Relaxed structures: amorphous SiO2/HfO2 with an oxide layer of 75% La and 25% Ta

Each slab has the added oxide between SiO2 below and HfO2 above. Learned potentials melted, quenched and relaxed it. DFT then relaxed only its middle, for up to 12 steps.

A slab (Hf24La6O110Si24Ta2), relaxed in r2SCAN:
166
Lattice="10.5 0 0 0 10.5 0 0 0 30" pbc="T T F"
O 2.17 0.05 5.444
O 9.89 1.242 5.404
O 4.675 0.869 5.47
O 7.197 1.579 5.647
O 4.207 8.718 5.806
O 5.341 3.475 5.925
Si 0.76 0.581 6.097
Si 3.661 10.243 6.074
Si 5.706 1.906 6.189
O 4.379 6.017 6.184
O 2.787 3.875 6.286
Si 8.631 1.666 6.397
Si 4.265 4.461 6.639
Si 4.683 7.5 6.796
O 0.191 9.733 6.804
O 1.183 1.843 7.022
O 8.65 3.185 6.986
O 0.354 4.46 6.955
O 6.298 7.531 7.058
Si 1.56 3.396 7.234
O 8.454 5.859 7.361
O 8.646 0.603 7.639
Si 9.352 4.511 7.59
O 3.704 10.429 7.7
O 5.608 1.663 7.807
Si 7.62 7.162 7.945
O 8.622 8.437 7.942
Si 9.533 9.768 7.946
O 3.813 7.754 8.152
O 4.452 4.374 8.263
Si 4.726 0.668 8.73
O 2.054 3.38 8.779
O 9.582 4.357 9.186
Si 3.223 4.369 9.403
O 10.196 9.877 9.389
O 2.634 5.885 9.519
O 7.697 6.531 9.519
O 5.568 9.976 9.453
Si 3.147 7.414 9.56
O 3.849 1.473 9.817
O 1.908 8.427 9.803
Si 8.959 5.591 10.126
Si 0.836 9.484 10.433
O 4.434 7.637 10.544
O 10.238 6.509 10.551
O 1.582 0.36 10.807
Si 5.19 9.119 10.811
O 3.668 4.057 10.955
Si 3.115 0.755 11.081
O 3.937 9.934 11.437
O 8.374 4.987 11.518
O 0.1 8.81 11.732
O 6.444 8.766 11.689
Si 0.234 7.202 11.946
O 1.805 7.033 12.272
O 3.174 1.69 12.367
Si 3.355 4.217 12.565
La 6.118 6.766 12.723
O 1.808 3.964 12.925
O 5.733 1.068 13.149
Si 8.942 5.078 13.068
O 3.765 5.727 13.051
O 9.812 6.5 13.11
Si 2.973 7.148 13.42
O 4.204 8.161 13.398
Si 4.374 1.761 13.49
O 9.809 3.79 13.51
O 4.386 3.424 13.587
Si 0.78 3.221 13.967
O 7.627 5.17 13.963
O 0.807 1.654 14.055
O 7.006 7.932 14.367
O 2.178 7.349 14.82
La 5.837 9.853 14.785
O 3.82 1.179 14.899
O 7.778 1.004 15.345
La 1.687 10.475 15.341
O 1.18 3.857 15.46
La 7.753 3.469 15.887
O 9.849 9.543 15.898
O 9.472 5.147 15.978
La 8.372 7.266 15.995
O 4.351 8.532 16.269
O 3.898 5.624 16.353
La 3.803 3.276 16.556
Si 0.361 4.723 16.582
Ta 3.076 7.272 16.601
Ta 8.742 0.282 16.712
O 6.878 5.5 16.777
O 2.066 1.663 16.918
O 5.922 2.33 16.942
O 7.247 9.317 16.876
O 9.711 1.942 16.974
O 1.306 5.926 17.039
O 1.825 8.944 17.161
O 0.103 4.072 18.133
Hf 0.884 2.004 18.409
O 7.944 7.318 18.501
O 10.307 0.09 18.597
O 7.785 0.588 18.555
O 7.744 3.668 18.574
O 2.807 7.054 18.609
O 5.137 3.98 18.729
Hf 6.607 5.595 18.701
O 5.232 0.218 18.767
O 5.42 7.342 18.758
Hf 6.555 9.052 18.782
Hf 6.33 2.105 18.905
O 2.4 3.592 18.985
O 0.18 7.355 19.008
Hf 1.256 9.151 19.043
Hf 1.339 5.598 19.141
O 2.19 0.681 19.428
Hf 9.041 0.375 20.245
Hf 8.941 3.767 20.236
Hf 9.088 7.342 20.213
Hf 3.906 0.156 20.274
Hf 3.9 3.993 20.295
O 7.946 5.57 20.332
Hf 4.017 7.288 20.254
O 7.917 9.122 20.284
O 10.369 2.162 20.422
O 2.753 8.926 20.386
O 4.866 2.088 20.595
O 7.764 2.086 20.584
O 2.704 5.633 20.633
O 10.439 5.389 20.657
O 5.238 5.573 20.717
O 5.238 9.031 20.724
O 10.396 9.173 20.762
O 4.013 0.322 22.372
O 9.263 0.319 22.365
O 4.022 3.815 22.371
O 9.273 3.808 22.367
O 4.015 7.324 22.375
O 9.266 7.318 22.367
O 1.291 0.319 22.566
O 6.541 0.318 22.567
O 1.3 3.816 22.559
O 6.55 3.817 22.559
O 1.293 7.318 22.566
O 6.542 7.319 22.569
Hf 0.184 5.564 22.85
Hf 0.178 2.068 22.851
Hf 5.428 2.069 22.854
Hf 5.433 5.566 22.855
Hf 0.178 9.069 22.852
Hf 5.426 9.07 22.86
Hf 2.761 0.32 23.956
Hf 8.014 0.317 23.952
Hf 2.765 3.816 23.953
Hf 8.017 3.813 23.95
Hf 2.764 7.318 23.957
Hf 8.016 7.316 23.952
O 4.057 2.069 24.328
O 9.307 2.063 24.325
O 4.06 5.567 24.324
O 9.311 5.563 24.318
O 4.055 9.074 24.332
O 9.307 9.068 24.322
O 1.614 2.072 24.381
O 6.866 2.07 24.38
O 1.62 5.566 24.379
O 6.872 5.565 24.38
O 1.614 9.069 24.379
O 6.867 9.068 24.382

A slab (Hf24La6O110Si24Ta2), relaxed in r2SCAN:
166
Lattice="10.5 0 0 0 10.5 0 0 0 30" pbc="T T F"
O 2.688 8.373 5.418
O 8.114 7.74 5.516
O 5.634 8.903 5.458
O 0.233 7.231 5.74
O 8.917 5.226 5.751
O 9.83 2.774 5.963
O 2.514 5.866 6.088
Si 4.132 8.754 6.12
O 1.936 1.716 6.239
O 7.098 3.295 6.167
Si 9.237 6.753 6.178
Si 1.753 7.309 6.266
Si 7.04 8.724 6.262
O 4.581 2.198 6.428
O 4.945 4.82 6.409
Si 8.638 3.799 6.464
O 7.721 10.191 6.481
O 3.812 10.216 6.728
O 10.269 0.332 6.835
Si 0.407 1.832 6.79
Si 5.612 3.394 6.832
Si 3.354 1.25 6.94
Si 3.883 5.871 6.984
O 4.424 7.41 7.008
Si 8.854 0.055 7.594
O 9.16 6.843 7.801
O 6.888 8.104 7.784
O 1.863 7.658 7.885
O 8.757 3.938 8.091
O 0.353 2.418 8.329
O 8.46 1.379 8.444
O 5.71 3.415 8.436
O 3.043 1.366 8.508
O 3.432 5.638 8.539
O 9.001 9.326 8.639
Si 8.254 7.881 8.656
Si 9.342 2.672 8.922
Si 2.546 6.866 9.163
Si 5.6 3.435 10.015
O 1.319 6.154 9.952
Si 3.189 1.655 10.122
O 8.127 7.349 10.147
O 3.323 7.858 10.139
O 4.093 2.998 10.422
O 9.142 2.859 10.503
O 6.541 2.326 10.714
O 5.961 4.852 10.691
O 3.973 0.44 10.881
O 1.823 1.981 10.915
O 8.26 0.586 11.547
Si 8.003 2.182 11.467
Si 1.025 5.888 11.524
Si 8.65 7.25 11.679
Si 3.546 7.518 11.719
O 0.848 4.315 11.79
O 5.064 7.004 11.82
O 10.158 6.711 11.871
Si 6.072 5.768 12.031
O 2.379 6.515 12.243
O 6.019 9.834 12.164
Si 1.309 2.808 12.251
Si 4.441 10.206 12.272
O 7.597 6.22 12.352
O 8.454 8.66 12.417
O 3.48 8.912 12.513
Si 7.598 10.028 12.595
O 7.774 2.84 12.908
O 0.221 1.925 13.027
O 2.534 3.051 13.337
La 5.16 2.79 13.385
O 5.634 5.04 13.375
O 4.161 0.602 13.579
O 7.72 0.088 14.088
O 0.969 5.521 14.555
La 9.114 2.041 14.76
La 2.063 0.704 14.976
O 4.035 3.953 15.236
Ta 2.045 4.174 15.164
O 10.468 0.018 15.447
O 6.057 2.08 15.367
O 5.953 8.199 15.39
La 6.456 6.109 15.464
O 0.929 2.733 15.559
La 6.3 10.206 16.022
O 8.549 5.37 16.391
La 0.144 6.7 16.535
O 3.389 1.396 16.734
Hf 4.947 2.953 16.785
O 8.557 0.822 16.901
O 2.143 4.915 16.876
O 2.056 8.334 16.959
O 9.263 8.704 16.98
Si 9.86 10.246 16.962
O 6.123 4.536 17.115
O 0.624 0.168 17.997
O 6.137 2.177 18.258
Hf 7.815 4.927 18.294
O 6.645 6.751 18.384
O 6.5 9.892 18.434
O 1.311 3.065 18.611
O 8.819 3.1 18.646
O 3.832 3.159 18.606
O 9.171 6.531 18.618
O 3.844 6.567 18.589
Hf 2.541 1.389 18.732
O 1.313 6.493 18.676
Ta 2.652 8.138 18.681
O 3.548 9.913 18.695
Hf 7.832 1.271 18.954
Hf 2.503 4.78 18.96
Hf 7.909 8.267 18.975
O 8.925 10.056 19.027
O 6.4 4.64 19.895
Hf 5.317 6.496 20.046
O 1.242 8.546 19.96
Hf 5.284 2.936 20.118
Hf 10.397 3.092 20.101
Hf 5.194 9.966 20.088
Hf 10.439 6.458 20.198
Hf 0.046 10.158 20.167
O 1.222 1.248 20.322
O 3.884 1.293 20.423
O 6.454 8.266 20.41
O 6.45 1.192 20.489
O 1.162 4.758 20.466
O 3.94 8.215 20.533
O 9.176 1.408 20.598
O 3.926 4.802 20.562
O 9.164 4.825 20.562
O 9.207 8.171 20.613
O 5.059 3.032 22.235
O 10.311 3.025 22.237
O 5.066 6.525 22.235
O 10.314 6.527 22.234
O 5.064 10.023 22.237
O 10.314 10.024 22.236
O 2.535 3.026 22.432
O 7.785 3.026 22.431
O 2.541 6.528 22.426
O 7.79 6.527 22.434
O 2.538 10.026 22.432
O 7.788 10.025 22.428
Hf 3.651 1.276 22.721
Hf 8.902 1.276 22.721
Hf 3.653 4.777 22.719
Hf 8.901 4.776 22.72
Hf 3.657 8.277 22.721
Hf 8.906 8.276 22.722
Hf 1.065 3.025 23.821
Hf 6.314 3.026 23.818
Hf 1.071 6.526 23.816
Hf 6.319 6.526 23.82
Hf 1.069 10.024 23.82
Hf 6.322 10.024 23.819
O 2.214 1.275 24.248
O 5.025 1.282 24.189
O 7.465 1.274 24.244
O 10.274 1.277 24.194
O 2.215 4.776 24.242
O 5.022 4.779 24.195
O 7.464 4.775 24.245
O 10.274 4.779 24.191
O 2.221 8.274 24.243
O 5.03 8.275 24.195
O 7.471 8.277 24.246
O 10.28 8.277 24.194

A slab (Hf24La6O110Si24Ta2), relaxed in r2SCAN:
166
Lattice="10.5 0 0 0 10.5 0 0 0 30" pbc="T T F"
O 8.064 9.692 5.407
O 6.904 7.275 5.649
O 8.141 2.042 5.848
O 1.685 6.778 5.918
O 9.667 7.594 5.923
O 1.143 9.414 5.912
O 4.306 6.373 6.045
Si 8.178 8.204 6.112
O 1.596 1.596 6.226
O 2.412 4.269 6.286
Si 8.206 0.493 6.402
Si 0.683 7.931 6.446
O 10.346 3.455 6.601
Si 2.838 5.842 6.572
Si 5.647 7.048 6.701
Si 0.858 0.258 6.794
O 9.749 0.4 6.916
Si 1.409 3.101 6.859
Si 8.802 3.103 6.925
O 8.108 4.556 7.1
O 5.395 8.51 7.43
O 6.993 0.261 7.497
O 7.948 8.412 7.733
O 6.148 6.028 7.849
O 0.767 7.976 8.076
O 2.857 6.079 8.166
Si 6.639 9.309 8.165
O 8.52 2.298 8.322
O 1.36 10.481 8.317
O 1.627 2.932 8.446
Si 7.375 5.182 8.417
Si 0.899 9.18 9.167
O 6.852 3.969 9.351
O 8.416 5.985 9.383
O 6.47 9.471 9.739
Si 2.966 6.023 9.774
Si 1.878 3.392 9.923
O 9.925 9.13 9.932
O 3.132 4.439 10.137
O 1.948 9.225 10.413
O 1.581 6.511 10.495
O 0.599 4.137 10.612
O 4.122 6.895 10.581
O 2.208 2.023 10.707
Si 7.15 3.513 10.887
Si 8.279 6.086 10.982
Si 6.86 8.866 11.137
O 7.394 7.392 11.264
O 10.075 0.754 11.383
O 8.548 2.783 11.381
Si 9.638 9.719 11.389
Si 0.719 5.525 11.48
O 5.886 2.725 11.588
O 7.378 4.936 11.669
O 9.732 6.153 11.687
O 5.425 8.883 11.944
O 8.066 9.704 11.885
Si 4.304 7.629 12.03
Si 1.821 9.332 12.014
Si 2.115 1.853 12.287
Si 9.614 1.999 12.278
O 0.234 9.063 12.468
O 2.2 0.279 12.647
O 2.915 8.302 12.592
O 0.671 2.518 12.797
O 3.436 2.597 12.896
O 1.436 5.302 12.9
Si 5.114 2.39 12.992
O 4.826 6.787 13.279
O 5.475 0.964 13.625
O 9.049 1.729 13.778
O 5.387 3.574 14.087
La 3.417 5.09 14.089
La 5.98 9.332 14.363
O 8.217 8.317 14.778
La 10.199 3.648 15.004
La 9.671 10.254 15.191
O 1.932 3.649 15.356
O 10.05 6.096 15.405
O 1.419 0.268 15.631
O 7.604 4.942 15.811
O 2.521 6.64 15.865
O 4.202 9.422 15.936
O 7.035 0.366 15.974
La 6.302 2.941 16.086
Hf 8.177 6.776 16.104
Ta 3.007 0.199 16.524
O 3.806 1.893 16.626
O 9.605 1.917 16.559
Ta 0.894 6.645 16.626
O 0.19 8.409 16.723
O 6.716 8.332 16.819
O 4.443 4.488 16.872
Hf 2.64 3.518 17.191
Si 7.186 9.851 17.219
O 0.805 4.798 17.45
O 8.759 9.922 17.647
O 9.056 6.651 18.002
O 2.92 10.079 18.268
O 1.401 2.34 18.401
La 4.63 8.322 18.408
Hf 9.984 1.51 18.451
O 6.222 10.231 18.479
O 6.484 3.394 18.556
O 6.234 6.509 18.629
O 0.958 6.989 18.69
Hf 5.044 4.862 18.846
Hf 10.009 8.554 18.794
O 0.474 10.273 18.858
O 9.309 3.345 19.052
Hf 10.046 5.157 19.134
O 3.366 3.807 19.187
O 3.616 6.351 19.186
O 8.421 1.202 19.813
O 8.375 8.53 19.991
Hf 7.486 3.126 20.231
Hf 7.233 6.824 20.306
Hf 2.013 10.262 20.251
Hf 7.065 10.315 20.338
Hf 2.094 2.832 20.358
O 8.484 5.226 20.422
Hf 2.139 6.937 20.361
O 3.18 8.619 20.393
O 3.222 1.296 20.525
O 0.946 4.995 20.614
O 5.912 4.915 20.75
O 0.607 8.44 20.712
O 5.944 8.476 20.732
O 0.602 1.482 20.776
O 6.139 1.545 20.812
O 1.853 3.228 22.404
O 7.109 3.225 22.413
O 1.858 6.724 22.404
O 7.109 6.718 22.409
O 1.853 10.222 22.404
O 7.103 10.228 22.411
O 4.579 3.224 22.598
O 9.829 3.228 22.609
O 4.581 6.724 22.606
O 9.83 6.728 22.601
O 4.577 10.227 22.606
O 9.823 10.225 22.596
Hf 0.439 1.474 22.884
Hf 5.694 1.477 22.896
Hf 0.444 4.979 22.89
Hf 5.696 4.974 22.892
Hf 0.443 8.478 22.886
Hf 5.692 8.476 22.892
Hf 3.106 3.224 23.988
Hf 8.357 3.225 23.999
Hf 3.106 6.723 23.992
Hf 8.359 6.725 23.994
Hf 3.103 10.224 23.991
Hf 8.357 10.224 23.993
O 1.806 1.474 24.357
O 4.248 1.479 24.417
O 7.06 1.479 24.372
O 9.502 1.47 24.412
O 1.808 4.98 24.367
O 4.25 4.97 24.412
O 7.06 4.974 24.37
O 9.503 4.98 24.417
O 1.81 8.476 24.361
O 4.251 8.474 24.417
O 7.062 8.474 24.363
O 9.504 8.477 24.414

A slab (Hf24La6O110Si24Ta2), relaxed in r2SCAN:
166
Lattice="10.5 0 0 0 10.5 0 0 0 30" pbc="T T F"
O 3.106 8.949 5.348
O 0.48 10.253 5.377
O 5.95 8.423 5.499
O 4.925 0.256 5.828
O 8.492 9.428 5.935
Si 4.584 9.181 6.025
O 8.967 1.576 6.077
Si 1.683 9.349 6.071
O 7.892 6.78 6.174
Si 9.61 0.079 6.255
Si 7.364 8.308 6.343
O 0.907 7.991 6.464
O 6.48 2.259 6.591
O 8.209 4.13 6.767
O 10.202 5.732 6.886
Si 5.309 1.259 7.032
Si 8.014 2.541 6.999
Si 8.597 5.654 7.118
O 3.987 2.076 7.401
O 2.145 10.183 7.383
Si 0.682 6.831 7.542
O 4.511 8.769 7.62
O 10.131 0.107 7.812
O 2.105 6.207 7.914
O 7.072 8.589 7.926
O 5.833 0.377 8.295
Si 1.116 0.447 8.376
O 1.533 2.036 8.361
O 8.243 2.182 8.571
Si 3.064 2.583 8.599
Si 5.747 9.278 8.565
O 3.358 4.165 8.666
O 8.265 6.064 8.667
O 0.012 7.313 8.947
Si 2.675 5.5 9.234
Si 9.181 6.873 9.762
O 1.256 0.058 9.936
O 3.428 1.631 9.933
O 3.57 6.694 9.938
Si 7.8 1.714 10.042
O 5.527 8.592 9.996
O 7.707 0.109 10.297
O 1.57 4.981 10.308
O 6.439 2.562 10.399
O 8.412 8.118 10.387
Si 2.642 0.415 10.704
Si 4.163 8.013 10.687
O 3.364 9.457 10.769
O 9.012 2.14 11.039
O 9.746 5.984 10.99
Si 8.192 9.416 11.325
Si 0.566 5.244 11.559
Si 6.271 3.368 11.828
O 7.715 4.166 12.046
O 5.069 4.361 12.123
O 9.59 9.758 12.109
O 2.544 0.904 12.241
Si 9.009 3.2 12.243
O 4.457 7.681 12.226
O 10.456 3.898 12.257
O 7.113 9.19 12.469
O 1.4 5.947 12.75
O 6.375 2.082 12.876
La 5.208 9.927 13.24
Si 10.108 9.224 13.543
Si 2.002 0.559 13.748
O 8.747 2.478 13.716
La 4.61 5.978 13.745
O 10.047 7.604 13.694
O 1.208 9.616 13.658
O 1.151 1.728 14.406
Si 7.169 2.214 14.372
O 3.297 0.139 14.627
Ta 0.849 6.445 14.598
O 6.534 3.742 14.767
O 6.222 0.883 14.915
O 9.424 9.905 14.853
O 2.702 6.61 14.968
O 5.043 8.232 14.965
O 0.227 4.889 15.34
La 10.208 2.658 15.776
O 7.962 2.094 15.961
O 0.718 7.775 16.06
La 2.865 8.901 16.097
Si 6.471 4.201 16.322
O 5.458 5.497 16.312
O 8.482 7.519 16.572
Hf 9.724 9.023 16.625
La 6.408 7.848 16.784
Hf 6.442 1.062 16.898
O 7.845 4.597 17.088
O 5.731 3.036 17.247
O 0.963 10.207 17.159
O 4.891 10.185 17.325
O 7.897 10.163 17.301
La 4.446 4.897 18.563
O 2.505 3.581 18.801
O 10.003 3.72 18.82
O 3.037 8.913 18.769
O 6.534 6.233 18.889
O 2.596 6.271 18.878
O 9.781 8.962 18.854
O 6.347 0.99 19.042
O 9.815 0.971 19.046
Hf 8.325 5.092 18.952
O 9.97 6.263 18.982
O 2.946 0.862 19.087
O 6.296 8.945 19.099
Hf 1.097 10.241 19.146
Ta 4.544 10.105 19.295
Hf 1.082 4.921 19.397
Hf 8.119 10.155 19.375
O 7.863 3.487 20.154
Hf 2.804 2.369 20.444
Hf 9.837 2.378 20.441
O 4.663 3.378 20.356
Hf 2.86 7.535 20.448
Hf 6.356 7.453 20.521
Hf 9.874 7.609 20.498
Hf 6.305 2.295 20.581
O 1.144 8.733 20.561
O 4.537 8.771 20.734
O 8.137 8.704 20.788
O 4.645 0.87 20.933
O 1.082 1.024 20.878
O 1.063 3.53 20.878
O 8.152 6.175 20.912
O 4.593 6.253 20.877
O 8.102 1.02 20.982
O 1.113 6.228 21.002
O 2.852 2.109 22.606
O 6.353 2.109 22.609
O 9.853 2.11 22.609
O 2.854 7.361 22.615
O 6.353 7.357 22.612
O 9.856 7.361 22.612
O 2.856 4.834 22.804
O 6.355 4.83 22.806
O 9.856 4.834 22.809
O 2.856 10.082 22.807
O 6.356 10.08 22.804
O 9.854 10.082 22.806
Hf 1.104 0.697 23.09
Hf 4.607 0.695 23.089
Hf 8.106 0.697 23.092
Hf 1.105 5.949 23.097
Hf 4.606 5.947 23.094
Hf 8.106 5.946 23.094
Hf 2.855 3.359 24.192
Hf 6.354 3.358 24.195
Hf 9.855 3.359 24.195
Hf 2.854 8.611 24.2
Hf 6.355 8.61 24.196
Hf 9.854 8.61 24.196
O 1.105 2.064 24.562
O 4.605 2.063 24.56
O 8.106 2.063 24.566
O 1.108 4.504 24.619
O 4.605 4.505 24.619
O 8.104 4.504 24.621
O 1.104 7.315 24.57
O 4.606 7.314 24.568
O 8.105 7.314 24.565
O 1.104 9.758 24.619
O 4.606 9.756 24.62
O 8.103 9.755 24.62

A slab (Hf24La6O110Si24Ta2), relaxed in r2SCAN:
166
Lattice="10.5 0 0 0 10.5 0 0 0 30" pbc="T T F"
O 5.563 3.87 5.481
O 8.309 4.967 5.495
O 2.836 3.386 5.715
O 0.028 6.51 5.754
O 0.514 9.245 5.87
O 0.252 3.848 5.978
O 1.137 1.319 6.172
Si 7.028 4.199 6.182
Si 9.777 5.136 6.216
O 6.629 0.207 6.375
O 9.182 0.542 6.394
O 7.637 2.713 6.391
Si 4.324 3.213 6.357
O 4.456 1.588 6.485
Si 1.472 2.885 6.451
O 4.326 9.26 6.534
Si 0.607 7.782 6.584
Si 0.201 0.11 6.705
Si 5.103 0.162 6.927
Si 7.81 1.194 6.89
O 2.194 7.564 6.902
O 6.644 5.121 7.477
Si 3.623 8.075 7.473
O 4.559 6.758 7.687
O 4.365 4.037 7.779
O 9.522 5.233 7.804
O 10.154 7.907 7.908
O 1.792 2.909 8.043
Si 5.218 5.362 8.246
O 0.399 10.289 8.327
O 5.194 0.178 8.534
O 7.838 1.337 8.492
O 3.38 8.829 8.899
Si 10.381 8.952 9.14
Si 9.28 4.779 9.3
Si 1.462 3.107 9.606
O 8.126 3.687 9.551
Si 4.359 9.883 9.627
O 0.144 4.026 9.656
O 5.488 5.635 9.804
Si 7.966 2.118 9.903
O 8.9 8.847 9.877
O 8.969 6.128 10.093
O 1.177 1.679 10.34
O 0.873 8.33 10.299
O 5.31 9.024 10.631
O 2.394 3.863 10.731
O 3.955 0.444 10.833
O 9.185 1.506 10.789
Si 8.575 7.519 10.8
O 6.702 2.001 10.895
Si 5.832 6.234 11.289
O 7.061 7.38 11.312
Si 0.078 1.778 11.55
O 0.909 5.854 11.579
Si 0.721 7.466 11.717
O 4.463 6.896 11.917
Si 4.906 10.011 11.866
Si 1.43 4.391 11.989
O 9.605 7.652 12.09
O 0.204 3.285 12.171
O 6.361 5.088 12.241
O 6.257 0.059 12.54
Si 6.586 1.663 12.479
O 0.468 0.727 12.725
O 1.831 7.884 12.782
O 3.884 9.623 13.014
O 5.374 2.485 13.143
O 7.933 1.835 13.351
O 2.182 4.267 13.403
Ta 3.678 7.705 13.483
La 3.217 1.924 13.761
Si 0.208 0.215 14.294
O 5.432 7.807 14.339
La 6.083 4.566 14.358
O 9.993 9.317 14.421
La 7.896 8.27 14.525
O 3.653 6.099 14.558
Si 8.231 1.673 14.983
O 8.034 5.901 14.969
O 1.654 0.47 15.059
O 9.856 1.401 15.057
O 3.033 8.453 15.286
O 4.276 0.778 15.415
O 3.636 3.453 15.549
Hf 2.259 4.935 15.474
O 0.605 6.261 15.496
O 7.551 0.368 15.638
O 8.01 3.181 15.556
O 0.635 3.714 15.939
Hf 9.55 5.014 15.919
Hf 4.563 7.328 16.349
O 5.591 5.573 16.392
Ta 3.177 10.142 16.356
O 6.634 7.963 16.546
O 9.229 7.342 16.943
O 2.678 6.305 17.035
La 0.646 1.788 17.29
Hf 0.733 7.436 17.267
O 4.362 9.113 17.384
O 1.415 9.455 17.419
Hf 7.283 6.221 17.456
La 4.825 3.008 17.64
O 8.811 4.839 17.728
O 2.903 0.899 17.817
La 7.484 9.758 17.827
O 9.535 0.313 18.202
O 6.04 1.034 18.268
O 2.696 3.909 18.525
O 0.494 5.922 18.546
O 6.264 4.603 18.579
O 4.472 6.689 18.833
O 7.101 7.191 19.133
Hf 2.668 5.961 19.261
O 1.984 7.866 19.259
O 9.557 2.786 19.381
Hf 2.219 9.833 19.405
O 1.295 1.563 19.667
Hf 9.604 4.712 19.67
Hf 9.65 0.905 20.093
O 4.396 2.316 20.058
Hf 5.908 5.823 20.063
Hf 5.614 0.794 20.162
Hf 2.513 3.003 20.31
O 7.69 0.089 20.368
O 4.103 10.017 20.406
O 0.988 4.493 20.591
O 4.023 4.87 20.612
O 7.839 4.935 20.627
O 0.572 9.927 20.553
O 2.471 0.922 22.218
O 5.976 0.919 22.218
O 9.474 0.923 22.219
O 2.48 6.172 22.232
O 5.979 6.171 22.232
O 9.482 6.177 22.238
O 2.475 3.645 22.423
O 5.978 3.644 22.42
O 9.478 3.649 22.427
O 2.48 8.892 22.415
O 5.978 8.89 22.416
O 9.479 8.895 22.424
Hf 0.728 4.763 22.719
Hf 4.228 4.76 22.712
Hf 7.727 4.763 22.717
Hf 0.73 10.011 22.7
Hf 4.229 10.009 22.698
Hf 7.727 10.008 22.702
Hf 2.474 2.17 23.806
Hf 5.976 2.17 23.805
Hf 9.475 2.17 23.808
Hf 2.481 7.426 23.813
Hf 5.979 7.424 23.814
Hf 9.481 7.427 23.82
O 0.723 0.876 24.175
O 4.226 0.877 24.17
O 7.724 0.876 24.174
O 0.726 3.317 24.241
O 4.226 3.318 24.235
O 7.724 3.318 24.239
O 0.736 6.13 24.195
O 4.231 6.129 24.187
O 7.729 6.129 24.192
O 0.733 8.573 24.234
O 4.229 8.574 24.234
O 7.727 8.572 24.235
